Relaxed structures from a DFT study of a vacancy of In in InGaZnO4 (P2/m)

They can include metastable forms and reference structures, such as a clean host or a free molecule. Learned potentials proposed many of the starting structures, and made any amorphous part.

A periodic cell (Ga24In23O96Zn24, charge -3), relaxed in DD-r2SCAN (24.7% exact exchange):
167
Lattice="-9.4467 3.2725 -8.5453 -1.9887 -9.8174 8.5453 -7.7065 6.545 8.5453" pbc="T T T"
O -11.377 4.903 -5.392
O -8.56 3.271 -5.267
In -10.435 0 -4.254
In -7.583 1.636 -4.272
In -10.444 3.3 -4.252
O -6.606 0.001 -3.277
O -12.338 3.285 -3.267
O -9.495 1.641 -3.156
O -9.492 -1.637 -3.145
Zn -12.376 -0.001 -1.284
Zn -6.647 0.001 -1.306
Zn -12.374 3.284 -1.284
Zn -6.658 3.283 -1.315
Zn -12.371 6.552 -1.299
Ga -9.493 -1.637 -1.212
Ga -9.494 1.641 -1.217
Ga -3.785 1.63 -1.249
Ga -9.506 4.926 -1.249
Ga -15.212 8.175 -1.243
O -10.392 -3.285 -1.051
O -10.402 0.003 -1.054
O -10.396 3.285 -1.065
O -4.68 -0.004 -1.018
O -13.391 1.641 -0.964
O -7.653 1.639 -0.954
O -7.655 -1.628 -0.926
O -13.397 4.926 -0.919
O -9.5 -4.917 0.926
O -12.46 -3.291 0.933
O -9.486 -1.644 0.868
O -9.477 1.65 0.86
O -3.764 1.656 0.915
O -15.199 4.896 0.946
O -9.475 4.891 0.92
O -3.757 -1.608 0.96
O -12.495 -0.007 0.976
O -6.754 0.011 1.023
O -1.039 0.004 1.019
O -12.452 3.277 0.951
O -6.748 3.275 1.005
O -15.219 8.178 0.955
O -6.762 -3.261 1.052
O -12.476 6.532 1.066
Ga -7.661 -4.908 1.213
Ga -13.394 -1.649 1.226
Ga -7.666 -1.625 1.244
Ga -1.934 -1.63 1.25
Ga -13.387 1.637 1.243
Ga -7.661 1.642 1.244
Zn -10.508 -6.546 1.307
Zn -10.506 -3.27 1.286
Zn -4.784 -3.257 1.296
Zn -10.53 0.003 1.327
Zn -4.784 0.019 1.308
Zn -10.502 3.266 1.3
Ga -13.366 4.892 1.25
Zn -16.214 6.535 1.315
O -13.527 -1.857 3.04
O -7.663 -4.909 3.146
O -13.517 1.843 3.058
O -10.547 -3.278 3.235
O -7.634 -1.63 3.153
O -1.93 -1.624 3.179
O -10.292 0.01 3.186
O -7.632 1.656 3.15
O -10.541 3.283 3.249
O -13.363 4.896 3.167
O -7.662 4.904 3.152
O -13.377 8.176 3.157
O -4.821 -3.263 3.279
O -4.824 0.019 3.28
O -16.26 3.259 3.301
O -4.836 3.282 3.278
O -16.251 6.53 3.292
O -10.534 6.532 3.268
In -6.72 -6.545 4.255
In -9.593 -4.88 4.261
In -3.854 -4.909 4.273
In -6.725 -3.259 4.26
In -12.432 -3.152 4.267
In -15.227 -1.599 4.253
In -9.64 -1.588 4.282
In -3.858 -1.623 4.285
In -6.73 0.012 4.271
In -15.221 1.587 4.264
In -9.634 1.598 4.294
In -3.842 1.664 4.272
In -12.429 3.152 4.279
In -6.713 3.272 4.273
In -15.269 4.88 4.285
In -9.584 4.881 4.275
In -12.429 6.517 4.253
O -8.601 -3.26 5.245
O -2.887 -6.554 5.267
O -8.61 -6.53 5.254
O -14.32 -3.283 5.297
O -2.885 -3.27 5.271
O -8.567 0.005 5.321
O -14.314 3.277 5.312
O -8.59 3.263 5.269
O -5.778 -8.194 5.368
O -11.498 -4.896 5.38
O -5.78 -4.91 5.367
O -5.771 -1.626 5.381
O -14.57 -0.011 5.36
O -17.227 1.63 5.393
O -5.764 1.641 5.394
O -11.495 4.914 5.393
O -11.345 -1.843 5.488
O -11.334 1.856 5.506
Zn -2.924 -6.561 7.25
Zn -8.664 -3.25 7.208
Zn -14.331 -0.003 7.219
Zn -8.647 3.256 7.225
Zn -8.642 6.526 7.238
Ga -5.785 -4.91 7.304
Ga -11.474 -1.637 7.303
Ga -5.778 -1.635 7.316
Zn -8.628 0.006 7.266
Ga -17.195 1.625 7.303
Ga -11.468 1.649 7.32
Ga -5.771 1.639 7.316
Zn -14.355 3.27 7.26
Ga -11.491 4.899 7.301
O -6.682 -6.562 7.47
O -6.697 -3.271 7.459
O -18.107 -0.011 7.524
O -6.664 0.014 7.519
O -6.678 3.27 7.541
O -3.951 -8.209 7.586
O -9.662 -4.896 7.6
O -3.949 -4.918 7.571
O -12.409 -3.278 7.595
O -12.366 0.006 7.57
O -12.401 3.291 7.614
O -9.662 4.889 7.631
O -15.384 -1.65 7.686
O -9.636 -1.618 7.701
O -15.375 1.644 7.679
O -9.627 1.633 7.721
O -5.788 -4.906 9.371
O -5.778 -1.655 9.391
O -11.47 -1.642 9.51
O -11.465 1.646 9.521
O -8.75 -3.286 9.573
O -14.459 -0.004 9.6
O -8.717 -0.002 9.633
O -8.733 3.289 9.622
Ga -3.923 -8.172 9.79
Ga -9.644 -4.912 9.776
Zn -12.487 -3.285 9.831
Zn -6.786 -3.279 9.825
Ga -15.367 -1.642 9.763
Ga -9.637 -1.638 9.775
Zn -12.485 0.001 9.831
Ga -9.629 1.637 9.787
Zn -6.768 -6.528 9.866
Zn -6.751 -0.023 9.884
O -9.643 -1.647 11.71
O -9.634 1.638 11.724
O -6.847 -3.278 11.771
O -12.529 -0.003 11.82
In -8.684 -3.285 12.821
In -11.557 -1.649 12.807
In -8.69 -0.013 12.832
O -10.591 -3.292 13.812
O -7.783 -4.929 13.941

A periodic cell (Ga24In23O96Zn24, net moment 1 μB), relaxed in r2SCAN:
167
Lattice="-9.5138 3.2959 -8.5977 -2.0024 -9.8877 8.5977 -7.7605 6.5918 8.5977" pbc="T T T"
O -8.536 3.287 -5.266
O -11.436 4.932 -5.276
In -7.623 1.537 -4.447
In -10.538 -0.022 -4.337
In -10.476 3.262 -4.2
O -6.703 -0.09 -3.341
O -12.404 3.255 -3.253
O -9.562 -1.654 -3.188
O -9.485 1.614 -3.203
O -4.842 1.949 -3.067
O -5.984 2.622 -3.096
Zn -6.721 -0.02 -1.371
Ga -9.571 -1.646 -1.255
Zn -12.439 -0.013 -1.341
Zn -12.442 3.255 -1.271
Zn -12.444 6.581 -1.263
Ga -9.527 1.642 -1.246
Ga -9.523 4.941 -1.246
Ga -15.374 8.254 -1.239
O -4.753 0.06 -1.056
O -10.436 3.294 -1.089
Zn -6.636 3.289 -1.116
O -10.498 -3.287 -1.006
O -10.463 0.015 -1.045
O -7.678 1.653 -0.967
Ga -3.886 1.718 -1.024
O -13.483 4.913 -0.959
O -7.727 -1.639 -0.927
O -13.478 1.607 -0.922
O -15.396 8.26 0.837
O -9.587 -4.955 0.914
O -9.552 -1.633 0.922
O -3.818 -1.619 0.905
O -3.708 1.634 0.943
O -9.525 1.666 0.905
O -15.309 4.954 0.887
O -9.543 4.963 0.915
O -12.505 6.552 0.948
O -12.603 -3.388 0.952
O -6.795 -3.302 0.979
O -6.79 0.004 1.046
O -1.069 0.078 0.967
O -12.514 3.272 0.978
O -12.515 0 1.071
O -6.791 3.286 1.059
Zn -10.59 -3.283 1.232
Ga -13.432 -1.651 1.235
Ga -7.704 -1.663 1.237
Ga -1.97 -1.616 1.209
Ga -13.449 1.632 1.235
Ga -13.453 4.919 1.179
Zn -16.367 6.588 1.249
Zn -10.596 -6.582 1.28
Ga -7.722 -4.958 1.251
Zn -4.827 -3.296 1.296
Zn -10.553 0.016 1.309
Ga -7.7 1.633 1.288
Zn -10.554 3.302 1.317
Zn -4.834 -0.009 1.357
O -13.669 7.978 2.978
O -7.82 -4.828 3.124
O -13.478 4.866 3.109
O -10.692 -3.214 3.223
O -13.432 -1.686 3.182
O -7.697 -1.66 3.176
O -1.923 -1.595 3.151
O -13.452 1.646 3.177
O -7.708 1.646 3.205
O -7.717 4.925 3.186
O -16.437 6.515 3.218
O -4.856 -3.288 3.262
O -10.596 0.034 3.291
O -4.835 0.019 3.316
O -16.366 3.263 3.254
O -10.615 3.324 3.293
O -4.843 3.26 3.316
O -10.652 6.681 3.357
In -9.647 -4.832 4.098
In -12.617 6.587 4.127
In -3.955 -4.983 4.314
In -6.75 -3.412 4.313
In -15.382 -1.656 4.29
In -3.89 -1.672 4.303
In -9.619 -1.627 4.275
In -12.505 0.005 4.299
In -6.76 -0.033 4.313
In -15.388 1.63 4.301
In -9.642 1.663 4.332
In -12.522 3.296 4.316
In -6.766 3.292 4.332
In -15.419 4.891 4.26
In -9.663 4.968 4.313
In -12.5 -3.265 4.409
In -3.891 1.631 4.414
O -2.805 -6.536 5.315
O -14.424 -3.289 5.35
O -8.7 -3.32 5.299
O -2.884 -3.296 5.286
O -14.412 -0.021 5.308
O -8.661 0.003 5.321
O -14.426 3.278 5.311
O -8.683 3.319 5.323
O -11.467 -4.955 5.396
O -5.818 -1.654 5.427
O -11.528 -1.62 5.431
O -5.83 1.636 5.44
O -17.321 1.659 5.404
O -11.57 1.665 5.429
O -11.615 5.022 5.396
O -5.684 -4.763 5.547
O -4.163 -8.216 7.032
Zn -8.764 6.656 7.237
Zn -2.985 -6.608 7.268
Zn -8.704 -3.298 7.274
Zn -14.469 -0.003 7.31
Zn -8.711 0.004 7.301
Ga -17.346 1.654 7.341
Zn -14.474 3.288 7.303
Zn -8.741 3.314 7.305
Ga -11.596 4.986 7.339
Ga -5.769 -4.871 7.386
Ga -11.567 -1.633 7.385
Ga -5.811 -1.647 7.358
Ga -11.597 1.648 7.385
Ga -5.828 1.643 7.379
O -12.444 -3.311 7.487
O -18.302 0.029 7.514
O -12.496 -0.003 7.525
O -12.481 3.328 7.539
O -6.756 3.288 7.537
O -9.678 -4.987 7.627
O -6.755 -3.26 7.65
O -6.734 -0.008 7.574
O -9.748 4.997 7.649
O -15.514 -1.662 7.673
O -9.714 -1.656 7.684
O -15.507 1.642 7.655
O -9.742 1.65 7.667
O -6.701 -6.501 7.766
O -3.917 -4.937 7.758
O -11.573 -1.651 9.496
O -5.775 -1.621 9.539
O -11.601 1.631 9.492
O -5.762 -4.891 9.6
O -8.813 -3.313 9.63
O -14.572 -0.011 9.59
O -8.807 0.01 9.611
O -8.842 3.323 9.581
Ga -15.506 -1.665 9.75
Ga -9.716 -1.646 9.806
Ga -9.748 1.652 9.814
Ga -9.708 -4.943 9.873
Zn -12.568 -3.277 9.94
Zn -6.822 -3.256 9.893
Zn -6.826 0.008 9.873
Zn -6.78 -6.527 9.963
Zn -12.627 -0.016 10.028
Ga -3.929 -8.242 10.083
O -9.667 -1.66 11.741
O -9.724 1.659 11.733
O -6.847 -3.309 11.879
O -12.497 -0.069 11.934
In -8.747 0.018 12.843
In -8.735 -3.298 12.881
In -11.541 -1.593 12.91
O -10.637 -3.301 13.85
O -7.807 -4.948 14.016

A periodic cell (Ga24In23O96Zn24, charge -3), relaxed in r2SCAN:
167
Lattice="-9.5138 3.2959 -8.5977 -2.0024 -9.8877 8.5977 -7.7605 6.5918 8.5977" pbc="T T T"
O -11.458 4.94 -5.428
O -8.62 3.295 -5.306
In -10.509 0 -4.28
In -7.637 1.648 -4.298
In -10.518 3.324 -4.279
O -6.653 0.001 -3.29
O -12.426 3.309 -3.28
O -9.558 -1.648 -3.162
O -9.561 1.653 -3.172
Zn -12.465 -0.001 -1.286
Zn -6.694 0.001 -1.31
Ga -3.813 1.643 -1.252
Zn -12.462 3.308 -1.289
Zn -6.706 3.306 -1.319
Ga -9.574 4.96 -1.252
Zn -12.459 6.599 -1.306
Ga -9.562 -1.648 -1.216
Ga -9.562 1.653 -1.221
Ga -15.321 8.234 -1.245
O -10.471 -3.307 -1.053
O -10.481 0.004 -1.055
O -10.475 3.307 -1.067
O -4.719 -0.003 -1.019
O -13.484 1.654 -0.964
O -7.705 1.651 -0.954
O -7.706 -1.639 -0.927
O -13.489 4.962 -0.922
O -9.569 -4.953 0.928
O -12.542 -3.315 0.934
O -9.557 -1.655 0.873
O -9.547 1.661 0.866
O -3.795 1.668 0.918
O -15.31 4.93 0.949
O -9.545 4.925 0.923
O -3.786 -1.62 0.96
O -12.577 -0.006 0.975
O -6.796 0.011 1.024
O -1.04 0.003 1.02
O -12.534 3.302 0.952
O -6.789 3.299 1.006
O -15.329 8.237 0.954
O -6.805 -3.285 1.054
O -12.559 6.58 1.068
Ga -7.714 -4.944 1.217
Ga -13.487 -1.661 1.232
Ga -7.719 -1.637 1.246
Ga -13.48 1.649 1.249
Ga -7.713 1.654 1.246
Zn -10.581 -6.593 1.311
Zn -10.579 -3.293 1.292
Zn -4.816 -3.281 1.301
Ga -1.947 -1.643 1.253
Zn -10.605 0.003 1.337
Zn -4.817 0.019 1.313
Zn -10.575 3.289 1.307
Ga -13.46 4.928 1.253
Zn -16.328 6.581 1.32
O -13.618 -1.861 3.058
O -13.607 1.848 3.077
O -7.718 -4.944 3.163
O -10.621 -3.3 3.249
O -7.691 -1.641 3.169
O -1.944 -1.635 3.195
O -10.382 0.01 3.206
O -7.688 1.668 3.166
O -13.457 4.929 3.183
O -7.716 4.939 3.169
O -13.473 8.234 3.173
O -4.854 -3.287 3.291
O -4.857 0.019 3.293
O -16.374 3.282 3.315
O -10.616 3.305 3.265
O -4.869 3.306 3.292
O -16.366 6.577 3.305
O -10.608 6.579 3.281
In -6.767 -6.592 4.281
In -9.66 -4.915 4.288
In -3.881 -4.944 4.299
In -6.772 -3.282 4.285
In -12.52 -3.174 4.292
In -15.334 -1.609 4.28
In -9.708 -1.598 4.308
In -3.884 -1.635 4.312
In -6.777 0.012 4.296
In -15.328 1.598 4.291
In -9.703 1.609 4.318
In -3.869 1.676 4.297
In -12.517 3.174 4.306
In -6.76 3.296 4.299
In -15.376 4.915 4.31
In -9.651 4.916 4.301
In -12.516 6.563 4.28
O -8.671 -6.577 5.293
O -2.908 -6.601 5.307
O -14.42 -3.305 5.334
O -8.662 -3.282 5.283
O -2.906 -3.293 5.313
O -14.416 3.3 5.349
O -8.651 3.285 5.306
O -5.818 -8.252 5.404
O -11.58 -4.929 5.415
O -5.82 -4.945 5.403
O -5.812 -1.637 5.417
O -14.654 -0.011 5.393
O -8.629 0.005 5.357
O -17.346 1.641 5.429
O -5.804 1.652 5.429
O -11.576 4.947 5.429
O -11.429 -1.848 5.521
O -11.418 1.861 5.54
Zn -2.946 -6.607 7.298
Zn -8.725 -3.272 7.255
Ga -11.556 -1.649 7.349
Zn -14.432 -0.003 7.262
Zn -8.689 0.006 7.311
Zn -14.457 3.293 7.306
Zn -8.708 3.278 7.271
Zn -8.703 6.572 7.285
Ga -5.827 -4.944 7.352
Ga -5.819 -1.647 7.364
Ga -17.317 1.637 7.352
Ga -11.549 1.661 7.367
Ga -5.812 1.651 7.365
Ga -11.573 4.935 7.352
O -6.734 -6.608 7.52
O -6.749 -3.294 7.509
O -3.976 -8.268 7.638
O -3.975 -4.954 7.623
O -9.726 -4.931 7.65
O -12.503 -3.302 7.646
O -18.241 -0.011 7.574
O -12.46 0.006 7.624
O -6.716 0.013 7.57
O -6.731 3.293 7.592
O -15.489 -1.661 7.732
O -9.7 -1.628 7.747
O -15.479 1.655 7.725
O -12.494 3.315 7.665
O -9.726 4.923 7.681
O -9.69 1.644 7.767
O -5.832 -4.941 9.429
O -5.823 -1.668 9.449
O -8.806 -3.309 9.626
O -11.553 -1.654 9.563
O -11.547 1.658 9.573
O -14.555 -0.004 9.654
O -8.773 -0.002 9.688
O -8.789 3.312 9.676
Ga -3.95 -8.231 9.845
Ga -9.71 -4.947 9.831
Ga -15.474 -1.653 9.82
Ga -9.703 -1.649 9.832
Ga -9.696 1.648 9.844
Zn -6.815 -6.574 9.925
Zn -12.574 -3.308 9.888
Zn -6.834 -3.302 9.885
Zn -12.571 0.001 9.885
Zn -6.798 -0.024 9.941
O -6.894 -3.301 11.84
O -9.711 -1.659 11.78
O -9.703 1.649 11.794
O -12.617 -0.003 11.884
In -8.745 -3.308 12.901
In -11.638 -1.661 12.885
In -8.75 -0.014 12.911
O -10.666 -3.315 13.903
O -7.834 -4.964 14.03

A periodic cell (Ga24In23O96Zn24, net moment 1 μB), relaxed in HSEsol:
167
Lattice="-9.4319 3.2695 -8.5301 -1.9852 -9.8084 8.5301 -7.6937 6.5389 8.5301" pbc="T T T"
O -8.456 3.262 -5.211
O -11.337 4.892 -5.234
In -7.561 1.519 -4.414
In -10.448 -0.023 -4.3
In -10.386 3.237 -4.167
O -6.645 -0.091 -3.319
O -9.481 -1.641 -3.164
O -9.401 1.602 -3.181
O -12.297 3.229 -3.233
O -5.922 2.574 -3.067
O -4.807 1.921 -3.04
Zn -6.66 -0.018 -1.361
Zn -12.334 -0.014 -1.332
Zn -12.336 3.23 -1.264
Zn -12.34 6.528 -1.257
Ga -9.488 -1.632 -1.243
Ga -9.445 1.628 -1.236
Ga -9.442 4.901 -1.241
Ga -15.241 8.187 -1.23
O -10.346 3.267 -1.087
Zn -6.578 3.262 -1.096
O -10.409 -3.26 -1.005
O -10.374 0.015 -1.041
O -4.708 0.056 -1.046
Ga -3.847 1.698 -1
O -7.659 -1.624 -0.919
O -13.361 1.595 -0.913
O -7.613 1.637 -0.947
O -13.366 4.874 -0.949
O -15.263 8.194 0.832
O -9.509 -4.914 0.904
O -9.471 -1.62 0.911
O -3.782 -1.608 0.898
O -9.448 1.652 0.9
O -15.18 4.913 0.877
O -9.461 4.919 0.905
O -12.403 6.5 0.944
O -12.493 -3.352 0.964
O -6.735 -3.273 0.973
O -6.731 0.002 1.046
O -1.057 0.07 0.979
O -3.688 1.622 0.952
O -12.409 3.246 0.974
O -12.411 -0.001 1.067
O -6.732 3.261 1.056
Ga -7.658 -4.915 1.24
Zn -10.501 -3.255 1.224
Ga -13.318 -1.637 1.23
Ga -7.638 -1.649 1.23
Ga -1.951 -1.605 1.206
Ga -13.334 1.62 1.227
Ga -13.34 4.879 1.169
Zn -16.225 6.534 1.242
Zn -10.505 -6.53 1.279
Zn -4.785 -3.267 1.29
Zn -10.464 0.015 1.303
Ga -7.636 1.619 1.275
Zn -10.465 3.275 1.311
Zn -4.793 -0.014 1.354
O -13.554 7.908 2.959
O -7.763 -4.775 3.098
O -1.906 -1.586 3.136
O -13.366 4.822 3.087
O -4.813 -3.259 3.242
O -10.602 -3.18 3.203
O -13.322 -1.667 3.165
O -7.634 -1.644 3.156
O -13.338 1.633 3.156
O -7.643 1.635 3.181
O -16.226 3.237 3.236
O -7.651 4.89 3.166
O -16.297 6.459 3.199
O -10.507 0.034 3.272
O -4.794 0.016 3.299
O -4.802 3.236 3.301
O -10.525 3.298 3.274
O -10.564 6.623 3.324
In -9.571 -4.783 4.061
In -12.511 6.525 4.087
In -9.537 -1.611 4.245
In -15.288 4.85 4.23
In -3.921 -4.944 4.278
In -6.693 -3.381 4.277
In -3.857 -1.66 4.274
In -15.251 -1.641 4.261
In -12.399 0.005 4.265
In -6.702 -0.032 4.278
In -15.256 1.617 4.266
In -9.559 1.651 4.297
In -12.415 3.269 4.284
In -6.709 3.265 4.298
In -9.581 4.93 4.279
In -12.397 -3.237 4.368
In -3.857 1.617 4.376
O -2.86 -3.273 5.24
O -2.793 -6.502 5.259
O -11.371 -4.911 5.347
O -14.3 -3.264 5.302
O -8.627 -3.291 5.251
O -14.289 -0.018 5.263
O -8.587 0.007 5.273
O -14.303 3.25 5.264
O -8.609 3.296 5.273
O -11.515 4.983 5.347
O -11.433 -1.607 5.386
O -5.768 -1.64 5.38
O -17.173 1.645 5.359
O -5.78 1.624 5.392
O -11.47 1.651 5.382
O -5.632 -4.718 5.498
O -4.105 -8.151 7.057
Zn -2.958 -6.552 7.203
Zn -8.627 -3.274 7.213
Zn -14.347 0 7.25
Zn -8.634 0.007 7.239
Zn -14.349 3.265 7.243
Zn -8.664 3.288 7.244
Zn -8.686 6.598 7.173
Ga -5.718 -4.836 7.326
Ga -11.468 -1.62 7.323
Ga -5.761 -1.636 7.298
Ga -17.199 1.642 7.283
Ga -11.494 1.639 7.324
Ga -5.779 1.629 7.317
Ga -11.494 4.947 7.28
O -12.338 -3.285 7.432
O -18.143 0.027 7.449
O -12.387 -0.002 7.47
O -6.674 -0.009 7.509
O -12.373 3.303 7.47
O -6.696 3.262 7.474
O -9.595 -4.948 7.564
O -6.694 -3.237 7.586
O -15.38 -1.648 7.611
O -9.628 -1.642 7.621
O -15.375 1.632 7.598
O -9.654 1.639 7.604
O -9.661 4.956 7.589
O -6.639 -6.453 7.695
O -3.883 -4.899 7.698
O -11.469 -1.64 9.421
O -11.497 1.627 9.41
O -5.716 -4.857 9.523
O -5.728 -1.609 9.463
O -14.452 -0.009 9.516
O -8.73 0.013 9.533
O -8.765 3.297 9.511
O -8.735 -3.288 9.55
Ga -15.373 -1.651 9.675
Ga -9.625 -1.632 9.716
Ga -9.661 1.641 9.74
Ga -9.625 -4.902 9.798
Zn -6.761 -3.234 9.819
Zn -6.766 0.007 9.8
Zn -6.724 -6.477 9.893
Zn -12.462 -3.255 9.851
Zn -12.516 -0.01 9.926
Ga -3.896 -8.176 9.998
O -9.565 -1.648 11.639
O -9.637 1.644 11.646
O -6.788 -3.284 11.793
O -12.375 -0.059 11.82
In -11.426 -1.582 12.747
In -8.671 0.018 12.747
In -8.659 -3.272 12.785
O -10.557 -3.258 13.727
O -7.743 -4.908 13.903

A periodic cell (Ga24In23O96Zn24, charge -2, net moment 1 μB), relaxed in HSEsol:
167
Lattice="-9.4319 3.2695 -8.5301 -1.9852 -9.8084 8.5301 -7.6937 6.5389 8.5301" pbc="T T T"
O -11.358 4.902 -5.38
O -8.547 3.263 -5.261
In -10.42 0 -4.274
In -7.568 1.626 -4.281
In -10.429 3.296 -4.254
O -6.603 -0.001 -3.268
O -12.317 3.278 -3.262
O -9.48 1.63 -3.159
O -9.477 -1.623 -3.146
Zn -12.383 0 -1.31
Zn -6.643 -0.002 -1.306
Zn -12.353 3.281 -1.284
Zn -6.649 3.263 -1.311
Zn -12.349 6.548 -1.296
Ga -9.479 -1.637 -1.233
Ga -9.482 1.643 -1.24
Ga -3.781 1.628 -1.237
Ga -9.49 4.915 -1.24
Ga -15.179 8.176 -1.236
O -10.379 3.271 -1.051
O -10.373 -3.268 -1.032
O -10.4 0.004 -1.028
O -4.69 -0.003 -1.012
O -13.369 1.641 -0.953
O -7.653 -1.624 -0.893
O -7.654 1.628 -0.916
O -13.369 4.92 -0.919
O -9.486 -4.905 0.93
O -12.428 -3.287 0.942
O -9.489 -1.62 0.913
O -3.763 -1.611 0.947
O -9.484 1.63 0.905
O -3.763 1.65 0.912
O -15.178 4.884 0.929
O -9.471 4.888 0.919
O -15.191 8.175 0.948
O -12.486 -0.001 0.991
O -1.029 0.006 1.02
O -12.422 3.278 0.951
O -6.741 3.259 1.033
O -6.75 -3.248 1.075
O -6.745 0.009 1.054
O -12.446 6.528 1.053
Ga -7.646 -4.902 1.217
Ga -13.378 -1.655 1.225
Ga -7.658 -1.623 1.248
Ga -1.933 -1.624 1.235
Zn -10.547 0.005 1.164
Ga -7.656 1.636 1.247
Ga -13.375 1.65 1.238
Ga -13.341 4.892 1.239
Zn -10.487 -6.538 1.299
Zn -10.487 -3.268 1.302
Zn -4.775 -3.257 1.292
Zn -4.776 0.018 1.307
Zn -10.486 3.268 1.313
Zn -16.18 6.531 1.3
O -13.487 -1.841 3.045
O -10.347 0.01 3.147
O -13.482 1.839 3.059
O -7.65 -4.907 3.153
O -7.679 -1.618 3.178
O -1.931 -1.623 3.164
O -7.678 1.641 3.174
O -13.337 4.896 3.158
O -7.649 4.906 3.152
O -13.351 8.165 3.152
O -10.508 -3.264 3.254
O -4.814 -3.26 3.272
O -4.822 0.02 3.276
O -16.235 3.259 3.294
O -10.504 3.27 3.265
O -4.825 3.278 3.275
O -16.224 6.521 3.271
O -10.516 6.535 3.263
In -15.195 -1.591 4.248
In -6.704 -6.546 4.252
In -9.572 -4.903 4.26
In -3.845 -4.907 4.261
In -6.704 -3.271 4.258
In -12.414 -3.161 4.261
In -3.851 -1.621 4.27
In -6.714 0.013 4.275
In -15.195 1.591 4.257
In -3.834 1.663 4.267
In -12.412 3.165 4.272
In -6.69 3.285 4.267
In -15.242 4.879 4.264
In -9.563 4.904 4.271
In -12.408 6.514 4.252
In -9.58 -1.666 4.363
In -9.575 1.677 4.372
O -8.596 -6.546 5.251
O -2.877 -6.541 5.264
O -14.295 -3.279 5.288
O -8.564 -3.308 5.277
O -2.876 -3.266 5.253
O -14.54 -0.002 5.35
O -8.603 0.005 5.282
O -14.293 3.285 5.301
O -8.552 3.309 5.294
O -5.764 -8.188 5.364
O -11.475 -4.895 5.372
O -5.76 -4.914 5.363
O -11.341 -1.792 5.45
O -5.77 -1.628 5.366
O -17.195 1.64 5.389
O -5.765 1.642 5.379
O -11.472 4.906 5.383
O -11.332 1.809 5.467
Zn -2.916 -6.552 7.242
Zn -8.638 -3.272 7.245
Zn -14.312 0.004 7.207
Zn -14.336 3.273 7.243
Zn -8.623 6.531 7.229
Ga -5.776 -4.912 7.298
Ga -11.459 -1.631 7.288
Ga -5.773 -1.632 7.306
Zn -8.621 0.006 7.261
Ga -17.163 1.631 7.299
Ga -11.456 1.643 7.303
Ga -5.761 1.639 7.307
Zn -8.621 3.276 7.255
Ga -11.478 4.898 7.296
O -6.681 -6.557 7.468
O -6.678 -3.271 7.456
O -18.077 -0.003 7.517
O -6.669 0.014 7.476
O -6.659 3.273 7.535
O -3.94 -8.194 7.588
O -9.643 -4.916 7.61
O -3.937 -4.913 7.579
O -12.383 -3.273 7.563
O -12.354 0.006 7.555
O -12.387 3.282 7.584
O -9.646 4.902 7.629
O -15.347 -1.643 7.675
O -9.615 -1.624 7.66
O -9.61 1.638 7.679
O -15.341 1.653 7.677
O -5.786 -4.906 9.362
O -5.78 -1.641 9.371
O -8.733 -3.284 9.541
O -11.451 -1.639 9.474
O -11.449 1.646 9.485
O -14.428 0.002 9.587
O -8.703 -0.001 9.59
O -8.715 3.285 9.586
Ga -15.334 -1.637 9.743
Ga -3.915 -8.165 9.767
Ga -9.631 -4.913 9.761
Zn -12.465 -3.275 9.815
Zn -6.77 -3.274 9.814
Ga -9.62 -1.637 9.758
Zn -12.462 0.001 9.81
Ga -9.615 1.636 9.761
Zn -6.759 -6.528 9.851
Zn -6.747 -0.018 9.871
O -9.624 -1.641 11.687
O -9.619 1.633 11.695
O -6.833 -3.269 11.751
O -12.504 -0.003 11.796
In -8.662 -3.272 12.807
In -11.534 -1.64 12.788
In -8.675 -0.012 12.809
O -10.567 -3.272 13.793
O -7.76 -4.915 13.917
